Relaxed structures from a DFT study of acetic acid adsorbed on bare β-Ga2O3(010)

They can include metastable forms and reference structures, such as a clean host or a free molecule. Learned potentials proposed many of the starting structures, and made any amorphous part.

A slab (48 Ga and 72 O atoms), relaxed in r2SCAN+rVV10 with the first 40 atoms held:
120
Lattice="11.595 0 0 -2.9132 11.8541 0 0 0 25" pbc="T T F"
O 1.456 0.069 5.014
O 7.253 0.069 5.014
O 1.499 3.641 5.036
O 7.296 3.641 5.036
O 4.134 3.983 5
O 9.931 3.983 5
O -1.263 7.878 5.001
O 4.535 7.878 5.001
O 1.372 8.219 5.035
O 7.17 8.219 5.035
O 1.415 11.791 5.014
O 7.213 11.791 5.014
Ga 1.415 1.8 5.404
Ga 7.213 1.8 5.404
Ga -0.049 4.481 5.366
Ga 5.748 4.481 5.366
Ga 2.92 7.38 5.366
Ga 8.718 7.38 5.366
Ga 1.456 10.06 5.404
Ga 7.253 10.06 5.404
Ga 4.34 0.983 6.488
Ga 10.137 0.983 6.488
Ga 3.006 4.064 6.47
Ga 8.803 4.064 6.47
Ga -0.135 7.796 6.471
Ga 5.663 7.796 6.471
Ga -1.469 10.877 6.488
Ga 4.329 10.877 6.488
O 0.099 5.854 6.574
O 5.896 5.854 6.574
O 2.772 6.006 6.574
O 8.57 6.006 6.574
O 0.068 2.008 6.723
O 5.866 2.008 6.723
O 2.818 2.07 6.684
O 8.616 2.07 6.684
O 0.053 9.79 6.684
O 5.85 9.79 6.684
O 2.803 9.852 6.723
O 8.6 9.852 6.723
O 1.494 0 8.09
O 4.291 0.006 8.09
O 7.291 0 8.09
O 10.088 0.005 8.09
O 1.56 3.878 8.128
O 7.357 3.878 8.128
O 4.184 4.071 8.06
O 9.982 4.072 8.06
O -1.313 7.789 8.06
O 4.485 7.789 8.06
O 1.312 7.981 8.129
O 7.109 7.981 8.128
Ga 1.327 1.907 8.245
Ga 7.124 1.907 8.246
Ga 0.006 4.92 8.194
Ga 5.803 4.921 8.195
Ga 2.865 6.939 8.195
Ga 8.663 6.939 8.195
Ga 1.546 9.953 8.246
Ga 7.343 9.952 8.245
Ga 4.322 1.012 9.604
Ga 10.12 1.012 9.603
Ga 3.002 4.024 9.553
Ga 8.8 4.024 9.553
Ga -0.13 7.835 9.553
Ga 5.667 7.835 9.554
Ga -1.45 10.847 9.603
Ga 4.347 10.848 9.604
O 0.145 1.862 9.738
O 5.942 1.861 9.739
O 2.769 2.054 9.67
O 8.567 2.055 9.669
O 0.038 5.928 9.708
O 2.834 5.932 9.708
O 5.835 5.928 9.708
O 8.632 5.932 9.708
O 0.103 9.805 9.67
O 5.901 9.806 9.671
O 2.728 9.998 9.739
O 8.525 9.998 9.738
O 1.508 3.861 11.116
O 4.261 3.925 11.075
O 7.306 3.861 11.116
O 10.059 3.924 11.075
O -1.389 7.934 11.075
O 4.408 7.934 11.076
O 1.364 7.999 11.117
O 7.161 7.999 11.116
O 4.228 0.079 11.224
O 10.026 0.079 11.223
O -1.356 11.781 11.223
O 4.442 11.781 11.225
Ga 1.321 1.869 11.329
Ga 7.118 1.869 11.33
Ga -0.012 4.951 11.31
Ga 5.786 4.951 11.31
Ga 2.883 6.909 11.31
Ga 8.68 6.91 11.31
Ga 1.551 9.992 11.33
Ga 7.348 9.992 11.328
Ga 4.377 1.45 12.432
Ga 10.175 1.452 12.431
Ga 2.914 4.133 12.393
Ga 8.711 4.134 12.393
Ga -0.042 7.726 12.393
Ga 5.756 7.726 12.394
Ga -1.505 10.409 12.431
Ga 4.293 10.408 12.432
O 0.195 1.943 12.8
O 5.992 1.943 12.801
O 2.832 2.294 12.764
O 8.629 2.294 12.763
O 2.874 5.863 12.784
O 8.672 5.863 12.783
O 0.001 5.996 12.783
O 5.799 5.997 12.783
O 0.04 9.565 12.763
O 5.838 9.565 12.764
O 2.677 9.917 12.8
O 8.475 9.916 12.799

A slab (2 C, 48 Ga, 4 H and 74 O atoms), relaxed in r2SCAN+rVV10 with the first 40 atoms held:
128
Lattice="11.595 0 0 -2.9132 11.8541 0 0 0 29" pbc="T T F"
O 1.456 0.069 5.014
O 7.253 0.069 5.014
O 1.499 3.641 5.036
O 7.296 3.641 5.036
O 4.134 3.983 5
O 9.931 3.983 5
O -1.263 7.878 5.001
O 4.535 7.878 5.001
O 1.372 8.219 5.035
O 7.17 8.219 5.035
O 1.415 11.791 5.014
O 7.213 11.791 5.014
Ga 1.415 1.8 5.404
Ga 7.213 1.8 5.404
Ga -0.049 4.481 5.366
Ga 5.748 4.481 5.366
Ga 2.92 7.38 5.366
Ga 8.718 7.38 5.366
Ga 1.456 10.06 5.404
Ga 7.253 10.06 5.404
Ga 4.34 0.983 6.488
Ga 10.137 0.983 6.488
Ga 3.006 4.064 6.47
Ga 8.803 4.064 6.47
Ga -0.135 7.796 6.471
Ga 5.663 7.796 6.471
Ga -1.469 10.877 6.488
Ga 4.329 10.877 6.488
O 0.099 5.854 6.574
O 5.896 5.854 6.574
O 2.772 6.006 6.574
O 8.57 6.006 6.574
O 0.068 2.008 6.723
O 5.866 2.008 6.723
O 2.818 2.07 6.684
O 8.616 2.07 6.684
O 0.053 9.79 6.684
O 5.85 9.79 6.684
O 2.803 9.852 6.723
O 8.6 9.852 6.723
O 1.492 0.007 8.085
O 4.285 0.002 8.086
O 10.08 0.046 8.138
O 1.562 3.873 8.131
O 7.38 3.875 8.127
O 4.187 4.064 8.056
O 9.995 4.072 8.059
O -1.303 7.784 8.061
O 4.498 7.778 8.055
O 1.325 7.976 8.129
O 7.122 7.99 8.117
O 4.37 11.843 8.1
Ga 1.307 1.909 8.241
Ga 7.144 1.894 8.192
Ga 0.019 4.929 8.198
Ga 5.811 4.901 8.186
Ga 2.878 6.933 8.196
Ga 8.668 6.944 8.191
Ga 1.541 9.951 8.25
Ga 7.337 9.983 8.254
Ga -0.109 7.849 9.548
Ga 5.7 7.822 9.535
Ga 4.291 0.99 9.604
O 5.881 1.927 9.633
Ga 3.018 4.011 9.56
Ga 8.828 4.044 9.552
O 0.102 9.81 9.646
Ga -1.444 10.849 9.596
Ga 4.358 10.811 9.62
Ga 10.116 1 9.721
O 0.134 1.867 9.736
O 2.756 2.046 9.681
O 8.549 2.059 9.698
O 0.059 5.933 9.716
O 2.847 5.91 9.7
O 5.878 5.902 9.697
O 8.658 5.947 9.714
O 5.914 9.804 9.653
O 2.724 10.004 9.739
O 8.515 10.041 9.755
O 4.43 7.881 11.011
Ga 7.059 1.872 11.094
O 1.568 3.859 11.116
O 4.316 3.9 11.088
O 10.071 3.951 11.072
O -1.348 7.97 11.077
O 1.413 8.012 11.121
O 7.174 8 11.077
O 7.367 3.847 11.171
O -1.323 11.786 11.223
O 4.456 11.836 11.164
O 4.306 0.123 11.257
Ga 1.296 1.873 11.297
Ga 0.035 4.932 11.31
Ga 5.827 4.962 11.313
Ga 2.909 6.892 11.296
Ga 8.707 6.965 11.298
O 10.033 0.105 11.363
Ga 1.68 10.001 11.389
Ga 7.345 9.991 11.359
Ga 5.738 7.753 12.347
Ga 4.492 1.522 12.444
Ga 2.963 4.127 12.415
Ga 8.795 4.232 12.397
Ga 0.011 7.726 12.382
Ga -1.438 10.373 12.393
O 6.177 1.941 12.737
O 0.215 2.075 12.747
O 5.861 9.57 12.684
Ga 4.401 10.709 12.652
O 2.901 5.861 12.78
O 0.022 5.994 12.774
O 5.826 6.023 12.774
O 8.695 5.95 12.792
O 0.118 9.566 12.77
O 8.545 9.871 12.782
O 2.818 9.968 12.812
Ga 10.303 1.193 12.851
O 2.953 2.323 12.865
O 8.889 2.511 13.177
H 8.049 2.163 13.534
O 5.081 11.801 14.076
O 10.154 0.207 14.465
C 6.141 11.49 14.716
H 6.82 9.682 15.512
C 6.124 10.472 15.8
H 5.127 10.069 15.95
H 6.5 10.918 16.721

A slab (2 C, 48 Ga, 4 H and 74 O atoms), relaxed in r2SCAN+rVV10 with the first 40 atoms held:
128
Lattice="11.595 0 0 -2.9132 11.8541 0 0 0 29" pbc="T T F"
O 1.456 0.069 5.014
O 7.253 0.069 5.014
O 1.499 3.641 5.036
O 7.296 3.641 5.036
O 4.134 3.983 5
O 9.931 3.983 5
O -1.263 7.878 5.001
O 4.535 7.878 5.001
O 1.372 8.219 5.035
O 7.17 8.219 5.035
O 1.415 11.791 5.014
O 7.213 11.791 5.014
Ga 1.415 1.8 5.404
Ga 7.213 1.8 5.404
Ga -0.049 4.481 5.366
Ga 5.748 4.481 5.366
Ga 2.92 7.38 5.366
Ga 8.718 7.38 5.366
Ga 1.456 10.06 5.404
Ga 7.253 10.06 5.404
Ga 4.34 0.983 6.488
Ga 10.137 0.983 6.488
Ga 3.006 4.064 6.47
Ga 8.803 4.064 6.47
Ga -0.135 7.796 6.471
Ga 5.663 7.796 6.471
Ga -1.469 10.877 6.488
Ga 4.329 10.877 6.488
O 0.099 5.854 6.574
O 5.896 5.854 6.574
O 2.772 6.006 6.574
O 8.57 6.006 6.574
O 0.068 2.008 6.723
O 5.866 2.008 6.723
O 2.818 2.07 6.684
O 8.616 2.07 6.684
O 0.053 9.79 6.684
O 5.85 9.79 6.684
O 2.803 9.852 6.723
O 8.6 9.852 6.723
O -1.34 7.765 8.04
O 4.465 7.769 8.041
O 4.298 0.03 8.113
O 7.283 0.02 8.071
O 1.58 3.888 8.12
O 4.198 4.096 8.074
O 9.98 4.082 8.052
O 1.285 7.964 8.102
O -1.408 11.846 8.11
O 7.183 11.846 8.088
Ga 1.339 1.902 8.223
O 7.346 3.893 8.155
Ga 0.016 4.904 8.183
Ga 5.807 4.964 8.219
Ga 2.838 6.94 8.192
Ga 8.643 6.913 8.205
O 7.113 7.975 8.15
Ga 1.537 9.968 8.216
Ga 7.111 1.918 8.257
Ga 7.364 9.944 8.285
Ga 8.818 4.004 9.548
Ga -0.162 7.794 9.507
Ga 5.609 7.892 9.53
Ga 4.354 10.824 9.544
Ga 10.108 0.995 9.594
Ga 3.018 4.055 9.567
O 0.112 9.748 9.631
O 5.878 9.774 9.585
Ga 4.305 1.049 9.656
O 0.104 1.916 9.682
O 5.931 1.878 9.748
O 2.757 2.094 9.674
O 8.576 2.061 9.664
O 0.067 5.903 9.7
O 8.6 5.909 9.728
O 2.883 5.967 9.729
O 5.838 5.999 9.744
O 2.779 9.883 9.67
Ga -1.389 10.869 9.665
O 8.583 10.021 9.774
O -1.348 7.864 11.032
O 1.539 3.888 11.136
O 10.044 3.94 11.083
O 4.248 3.978 11.097
O 1.303 11.763 11.079
O 10.064 0.034 11.226
O 1.579 0.055 11.2
Ga 1.291 1.932 11.211
O 7.242 3.824 11.188
O 1.45 7.965 11.151
O 4.446 8.057 11.18
Ga 1.526 9.881 11.171
O 4.48 11.759 11.154
Ga -0.01 4.961 11.327
Ga 5.777 4.983 11.333
Ga 2.967 6.899 11.348
Ga 8.729 6.869 11.337
O 7.344 8.135 11.302
Ga 6.989 1.853 11.373
Ga 7.77 10.042 11.522
Ga 10.097 1.422 12.398
Ga 2.952 4.144 12.44
Ga 8.691 4.103 12.401
Ga -0.04 7.763 12.374
Ga 5.878 7.793 12.441
Ga 4.426 10.373 12.353
O 0.141 9.582 12.641
O 0.094 2.077 12.671
Ga 4.811 0.273 12.788
O 5.88 1.675 12.82
O 8.577 2.268 12.789
O 8.681 5.827 12.812
O 2.921 5.876 12.833
O 0.02 6.029 12.784
O 5.827 6.054 12.782
O 2.689 10.356 12.798
Ga -1.108 10.935 12.796
O 2.741 2.357 12.911
O 5.913 9.595 12.936
O 8.834 10.264 12.981
O 3.139 0.247 13.704
H 0.83 1.746 13.934
C 2.729 1.601 14.116
O 1.491 1.491 14.655
H 4.723 2.206 14.71
C 3.717 2.139 15.126
H 3.386 3.133 15.431
H 3.709 1.496 16.005

A slab (2 C, 48 Ga, 4 H and 74 O atoms), relaxed in r2SCAN+rVV10 with the first 40 atoms held:
128
Lattice="11.595 0 0 -2.9132 11.8541 0 0 0 29" pbc="T T F"
O 1.456 0.069 5.014
O 7.253 0.069 5.014
O 1.499 3.641 5.036
O 7.296 3.641 5.036
O 4.134 3.983 5
O 9.931 3.983 5
O -1.263 7.878 5.001
O 4.535 7.878 5.001
O 1.372 8.219 5.035
O 7.17 8.219 5.035
O 1.415 11.791 5.014
O 7.213 11.791 5.014
Ga 1.415 1.8 5.404
Ga 7.213 1.8 5.404
Ga -0.049 4.481 5.366
Ga 5.748 4.481 5.366
Ga 2.92 7.38 5.366
Ga 8.718 7.38 5.366
Ga 1.456 10.06 5.404
Ga 7.253 10.06 5.404
Ga 4.34 0.983 6.488
Ga 10.137 0.983 6.488
Ga 3.006 4.064 6.47
Ga 8.803 4.064 6.47
Ga -0.135 7.796 6.471
Ga 5.663 7.796 6.471
Ga -1.469 10.877 6.488
Ga 4.329 10.877 6.488
O 0.099 5.854 6.574
O 5.896 5.854 6.574
O 2.772 6.006 6.574
O 8.57 6.006 6.574
O 0.068 2.008 6.723
O 5.866 2.008 6.723
O 2.818 2.07 6.684
O 8.616 2.07 6.684
O 0.053 9.79 6.684
O 5.85 9.79 6.684
O 2.803 9.852 6.723
O 8.6 9.852 6.723
O 4.283 0.046 8.138
O 7.29 0.007 8.085
O 10.083 0.002 8.086
O 1.582 3.875 8.127
O 7.36 3.873 8.131
O 4.198 4.072 8.059
O 9.984 4.064 8.056
O -1.3 7.777 8.055
O 4.495 7.783 8.061
O 1.325 7.989 8.117
O 7.122 7.976 8.129
O -1.428 11.843 8.1
Ga 1.347 1.894 8.191
Ga 7.105 1.909 8.241
Ga 0.013 4.901 8.186
Ga 5.816 4.93 8.198
Ga 2.871 6.944 8.191
Ga 8.676 6.933 8.196
Ga 1.54 9.983 8.253
Ga 7.339 9.951 8.251
Ga -0.097 7.822 9.535
Ga 5.688 7.849 9.548
Ga 10.088 0.99 9.604
O 0.083 1.927 9.633
Ga 3.031 4.044 9.552
Ga 8.816 4.011 9.56
O 5.899 9.81 9.645
Ga -1.439 10.811 9.62
Ga 4.353 10.849 9.595
Ga 4.318 0.999 9.72
O 5.931 1.867 9.736
O 8.554 2.046 9.681
O 2.752 2.059 9.697
O 0.081 5.902 9.697
O 2.86 5.947 9.714
O 5.857 5.933 9.716
O 8.645 5.91 9.7
O 0.117 9.804 9.653
O 8.522 10.005 9.74
O 2.717 10.041 9.755
O -1.367 7.882 11.011
Ga 1.262 1.872 11.093
O 7.366 3.859 11.117
O 10.114 3.9 11.088
O 4.274 3.952 11.072
O 1.377 8.001 11.078
O 4.45 7.97 11.077
O 7.212 8.013 11.121
O 1.57 3.848 11.171
O -1.34 11.837 11.165
O 4.475 11.787 11.222
O 10.104 0.124 11.258
Ga 7.092 1.873 11.297
Ga 5.833 4.933 11.31
Ga 0.029 4.962 11.313
Ga 8.707 6.892 11.296
Ga 2.91 6.965 11.298
O 4.236 0.104 11.362
Ga 1.549 9.991 11.36
Ga 7.48 10.001 11.391
Ga -0.059 7.754 12.346
Ga 10.29 1.524 12.444
Ga 8.761 4.127 12.415
Ga 2.998 4.232 12.397
Ga 5.81 7.727 12.382
Ga 4.361 10.374 12.393
O 0.38 1.941 12.737
O 6.012 2.072 12.748
O 0.066 9.57 12.685
Ga -1.393 10.711 12.654
O 2.898 5.95 12.793
O 8.699 5.861 12.78
O 0.029 6.024 12.774
O 5.82 5.994 12.774
O 5.917 9.567 12.77
O 2.749 9.873 12.782
O 8.618 9.97 12.813
Ga 4.505 1.192 12.85
O 8.751 2.323 12.867
O 3.089 2.51 13.176
H 2.247 2.162 13.53
O -0.721 11.802 14.083
O 4.352 0.214 14.47
C 0.337 11.504 14.73
H 0.924 9.657 15.497
C 0.317 10.503 15.828
H -0.695 10.178 16.049
H 0.797 10.917 16.715

A slab (2 C, 48 Ga, 4 H and 74 O atoms), relaxed in r2SCAN+rVV10 with the first 40 atoms held:
128
Lattice="11.595 0 0 -2.9132 11.8541 0 0 0 29" pbc="T T F"
O 1.456 0.069 5.014
O 7.253 0.069 5.014
O 1.499 3.641 5.036
O 7.296 3.641 5.036
O 4.134 3.983 5
O 9.931 3.983 5
O -1.263 7.878 5.001
O 4.535 7.878 5.001
O 1.372 8.219 5.035
O 7.17 8.219 5.035
O 1.415 11.791 5.014
O 7.213 11.791 5.014
Ga 1.415 1.8 5.404
Ga 7.213 1.8 5.404
Ga -0.049 4.481 5.366
Ga 5.748 4.481 5.366
Ga 2.92 7.38 5.366
Ga 8.718 7.38 5.366
Ga 1.456 10.06 5.404
Ga 7.253 10.06 5.404
Ga 4.34 0.983 6.488
Ga 10.137 0.983 6.488
Ga 3.006 4.064 6.47
Ga 8.803 4.064 6.47
Ga -0.135 7.796 6.471
Ga 5.663 7.796 6.471
Ga -1.469 10.877 6.488
Ga 4.329 10.877 6.488
O 0.099 5.854 6.574
O 5.896 5.854 6.574
O 2.772 6.006 6.574
O 8.57 6.006 6.574
O 0.068 2.008 6.723
O 5.866 2.008 6.723
O 2.818 2.07 6.684
O 8.616 2.07 6.684
O 0.053 9.79 6.684
O 5.85 9.79 6.684
O 2.803 9.852 6.723
O 8.6 9.852 6.723
O 4.183 4.07 8.044
O 4.48 7.798 8.049
O 4.293 0.017 8.114
O 10.085 0.011 8.092
O 1.553 3.865 8.129
O 7.365 3.881 8.113
O 9.982 4.068 8.062
O -1.319 7.798 8.057
O 1.301 7.987 8.12
O 7.105 7.993 8.127
O -1.415 11.847 8.088
O 4.373 11.836 8.116
Ga 7.13 1.896 8.232
Ga 0.006 4.915 8.195
Ga 5.804 4.912 8.191
Ga 8.654 6.947 8.191
Ga 2.862 6.952 8.184
Ga 1.546 9.966 8.217
Ga 7.331 9.961 8.248
Ga 1.327 1.898 8.252
Ga 3.001 4.02 9.536
Ga -0.137 7.814 9.539
Ga 5.657 7.838 9.544
Ga 10.115 1.011 9.612
Ga 8.793 4.04 9.551
Ga -1.465 10.853 9.605
Ga 4.33 1.013 9.659
O 5.935 1.888 9.704
O 2.77 2.037 9.679
O 8.561 2.056 9.672
O 0.022 5.916 9.715
O 2.793 5.925 9.673
O 5.858 5.937 9.689
O 8.661 5.956 9.71
O 0.102 9.802 9.671
O 5.893 9.818 9.685
O 2.735 9.97 9.717
O 8.51 10.017 9.748
Ga 4.343 10.857 9.667
O 0.158 1.821 9.755
O 4.254 3.998 11.009
O 4.385 7.89 11.036
O 1.523 3.841 11.115
O 7.349 3.924 11.062
O 10.072 3.904 11.08
O -1.391 7.966 11.083
O 1.36 7.97 11.096
O 7.144 8.014 11.115
O 9.978 0.096 11.246
Ga 1.505 9.952 11.188
O -1.317 11.748 11.237
O 4.295 0.026 11.266
Ga 1.365 1.846 11.35
Ga 7.079 1.945 11.281
Ga 0.009 4.919 11.312
Ga 5.793 4.964 11.303
Ga 2.883 6.851 11.289
Ga 8.665 6.937 11.31
Ga 7.317 10.004 11.343
O 4.347 11.827 11.275
Ga 10.165 1.511 12.415
Ga 2.966 4.08 12.371
Ga 8.72 4.162 12.384
Ga -0.04 7.697 12.374
Ga 5.707 7.756 12.366
Ga -1.49 10.357 12.419
Ga 4.414 1.279 12.645
O 5.9 2.237 12.644
O 2.871 2.249 12.73
O 5.793 9.588 12.732
O 2.757 9.74 12.703
Ga 4.365 10.695 12.713
O 0.204 1.926 12.798
O 8.616 2.337 12.794
O 2.863 5.819 12.774
O 8.687 5.89 12.783
O -0.001 5.977 12.783
O 5.802 6.024 12.773
O 0.09 9.546 12.778
O 8.482 9.895 12.793
H 2.212 10.026 13.453
O 4.915 0.18 14.195
O 4.213 11.688 14.319
C 6.063 0.424 14.699
H 6.291 2.39 15.275
C 6.195 1.426 15.786
H 7.09 1.255 16.378
H 5.298 1.45 16.4

A slab (2 C, 48 Ga, 4 H and 74 O atoms), relaxed in r2SCAN+rVV10 with the first 40 atoms held:
128
Lattice="11.595 0 0 -2.9132 11.8541 0 0 0 29" pbc="T T F"
O 1.456 0.069 5.014
O 7.253 0.069 5.014
O 1.499 3.641 5.036
O 7.296 3.641 5.036
O 4.134 3.983 5
O 9.931 3.983 5
O -1.263 7.878 5.001
O 4.535 7.878 5.001
O 1.372 8.219 5.035
O 7.17 8.219 5.035
O 1.415 11.791 5.014
O 7.213 11.791 5.014
Ga 1.415 1.8 5.404
Ga 7.213 1.8 5.404
Ga -0.049 4.481 5.366
Ga 5.748 4.481 5.366
Ga 2.92 7.38 5.366
Ga 8.718 7.38 5.366
Ga 1.456 10.06 5.404
Ga 7.253 10.06 5.404
Ga 4.34 0.983 6.488
Ga 10.137 0.983 6.488
Ga 3.006 4.064 6.47
Ga 8.803 4.064 6.47
Ga -0.135 7.796 6.471
Ga 5.663 7.796 6.471
Ga -1.469 10.877 6.488
Ga 4.329 10.877 6.488
O 0.099 5.854 6.574
O 5.896 5.854 6.574
O 2.772 6.006 6.574
O 8.57 6.006 6.574
O 0.068 2.008 6.723
O 5.866 2.008 6.723
O 2.818 2.07 6.684
O 8.616 2.07 6.684
O 0.053 9.79 6.684
O 5.85 9.79 6.684
O 2.803 9.852 6.723
O 8.6 9.852 6.723
O 4.189 4.062 8.049
O 4.486 7.79 8.045
O 4.296 0.024 8.116
O 10.083 0.013 8.088
O 1.563 3.867 8.127
O 7.367 3.873 8.12
O 9.987 4.062 8.056
O -1.314 7.792 8.062
O 1.304 7.979 8.114
O 7.115 7.995 8.129
O -1.417 11.849 8.092
O 4.376 11.843 8.114
Ga 1.338 1.899 8.248
Ga 7.122 1.894 8.217
Ga 0.015 4.913 8.191
Ga 5.806 4.908 8.184
Ga 2.864 6.947 8.191
Ga 8.662 6.945 8.195
Ga 1.538 9.964 8.233
Ga 7.341 9.962 8.253
Ga 3.012 4.022 9.544
Ga 8.806 4.046 9.539
Ga 5.667 7.84 9.536
Ga 10.134 1.007 9.604
Ga -0.125 7.82 9.551
Ga -1.447 10.849 9.612
Ga 4.325 1.004 9.666
O 0.159 1.843 9.748
O 5.934 1.89 9.717
O 2.775 2.042 9.685
O 8.566 2.058 9.671
O 0.008 5.904 9.71
O 2.811 5.922 9.689
O 5.875 5.935 9.673
O 8.647 5.944 9.715
O 0.108 9.803 9.672
O 5.898 9.823 9.679
O 2.734 9.972 9.704
Ga 4.339 10.847 9.658
O 8.511 10.038 9.755
O 4.284 3.969 11.036
O 4.414 7.862 11.01
O 1.524 3.845 11.115
O 7.309 3.89 11.096
O 10.06 3.894 11.083
O 1.32 7.936 11.063
O -1.404 7.956 11.08
O 7.145 8.019 11.115
O 9.985 0.112 11.237
Ga 7.163 1.908 11.187
O -1.31 11.763 11.246
O 4.321 0.033 11.274
Ga 1.352 1.855 11.342
Ga 0.004 4.922 11.31
Ga 5.785 5.009 11.289
Ga 2.875 6.895 11.303
Ga 8.659 6.941 11.312
Ga 1.59 9.915 11.282
Ga 7.303 10.014 11.35
O 4.373 11.834 11.265
Ga 10.158 1.503 12.419
Ga 2.962 4.103 12.366
Ga 8.709 4.163 12.374
Ga -0.051 7.698 12.384
Ga 5.702 7.78 12.371
Ga -1.497 10.348 12.414
O 2.767 9.627 12.647
Ga 4.254 10.582 12.644
Ga 4.304 1.164 12.712
O 5.912 2.119 12.703
O 2.876 2.271 12.731
O 5.797 9.612 12.729
O 0.187 1.964 12.793
O 8.579 2.314 12.778
O 2.867 5.835 12.773
O 8.67 5.883 12.783
O -0.018 5.97 12.783
O 5.806 6.041 12.774
O 0.052 9.523 12.793
O 8.464 9.934 12.798
H 6.458 1.834 13.452
O 3.758 11.681 14.195
O 4.459 0.173 14.319
C 2.61 11.441 14.702
H 2.349 9.484 15.293
C 2.478 10.447 15.798
H 3.386 10.405 16.395
H 1.599 10.641 16.405

A slab (2 C, 48 Ga, 4 H and 74 O atoms), relaxed in r2SCAN+rVV10 with the first 40 atoms held:
128
Lattice="11.595 0 0 -2.9132 11.8541 0 0 0 29" pbc="T T F"
O 1.456 0.069 5.014
O 7.253 0.069 5.014
O 1.499 3.641 5.036
O 7.296 3.641 5.036
O 4.134 3.983 5
O 9.931 3.983 5
O -1.263 7.878 5.001
O 4.535 7.878 5.001
O 1.372 8.219 5.035
O 7.17 8.219 5.035
O 1.415 11.791 5.014
O 7.213 11.791 5.014
Ga 1.415 1.8 5.404
Ga 7.213 1.8 5.404
Ga -0.049 4.481 5.366
Ga 5.748 4.481 5.366
Ga 2.92 7.38 5.366
Ga 8.718 7.38 5.366
Ga 1.456 10.06 5.404
Ga 7.253 10.06 5.404
Ga 4.34 0.983 6.488
Ga 10.137 0.983 6.488
Ga 3.006 4.064 6.47
Ga 8.803 4.064 6.47
Ga -0.135 7.796 6.471
Ga 5.663 7.796 6.471
Ga -1.469 10.877 6.488
Ga 4.329 10.877 6.488
O 0.099 5.854 6.574
O 5.896 5.854 6.574
O 2.772 6.006 6.574
O 8.57 6.006 6.574
O 0.068 2.008 6.723
O 5.866 2.008 6.723
O 2.818 2.07 6.684
O 8.616 2.07 6.684
O 0.053 9.79 6.684
O 5.85 9.79 6.684
O 2.803 9.852 6.723
O 8.6 9.852 6.723
O 4.196 4.073 8.049
O 9.99 4.055 8.049
O 4.303 0.027 8.114
O 7.291 0.01 8.083
O 10.081 0.007 8.09
O 1.57 3.872 8.114
O 7.357 3.872 8.138
O -1.314 7.783 8.051
O 4.487 7.788 8.056
O 1.307 7.983 8.114
O 7.119 7.987 8.132
O -1.422 11.834 8.119
Ga 1.337 1.887 8.248
Ga 7.114 1.907 8.223
Ga 0.018 4.906 8.185
Ga 5.806 4.931 8.194
Ga 2.862 6.949 8.19
Ga 8.665 6.937 8.196
Ga 1.533 9.968 8.246
Ga 7.352 9.956 8.255
Ga 3.004 4.032 9.534
Ga 8.819 4.018 9.533
Ga -0.122 7.821 9.535
Ga 5.668 7.861 9.546
Ga 10.139 0.987 9.613
O 5.889 9.805 9.647
Ga 4.34 10.838 9.579
Ga 4.309 1.023 9.654
O 0.139 1.873 9.738
O 5.943 1.858 9.735
O 8.569 2.042 9.685
O 2.769 2.066 9.663
O 0.036 5.906 9.694
O 2.849 5.942 9.7
O 8.618 5.907 9.7
O 5.852 5.954 9.698
O 0.111 9.803 9.67
O 2.732 9.978 9.729
Ga -1.432 10.857 9.681
O 8.527 10.031 9.753
O 4.274 3.955 11.028
O -1.385 7.881 11.015
O 7.277 3.835 11.133
O 1.509 3.88 11.101
O 10.048 3.913 11.081
O 1.367 7.966 11.088
O 4.426 7.952 11.101
O 7.193 8.006 11.118
O 4.274 0.047 11.245
O 10.022 0.073 11.247
Ga 7.157 1.849 11.214
O 4.431 11.77 11.219
Ga 1.315 1.904 11.34
Ga -0.011 4.958 11.312
Ga 5.781 4.971 11.283
Ga 2.893 6.907 11.312
Ga 8.694 6.894 11.297
Ga 1.534 9.947 11.324
O -1.336 11.84 11.271
Ga 7.474 9.984 11.389
Ga 4.33 10.305 12.346
Ga 10.147 1.463 12.429
Ga 2.949 4.124 12.353
Ga 8.697 4.133 12.372
Ga -0.075 7.747 12.357
Ga 5.803 7.718 12.391
Ga 4.185 1.11 12.717
O 5.879 1.905 12.732
O 2.831 2.312 12.716
O 0.059 9.56 12.687
Ga -1.414 10.668 12.723
O 0.144 2.024 12.793
O 8.559 2.274 12.778
O 2.897 5.849 12.778
O 8.658 5.855 12.783
O -0.015 6.016 12.776
O 5.817 5.985 12.781
O 5.895 9.553 12.782
O 2.71 9.884 12.774
O 8.594 9.919 12.817
H 6.373 1.903 13.559
O 4.114 0.306 14.409
O -0.963 11.563 14.362
C 0.131 11.73 14.957
C 0.218 11.394 16.408
H 0.598 10.371 16.475
H 3.833 0.193 16.92
H -0.767 11.425 16.865
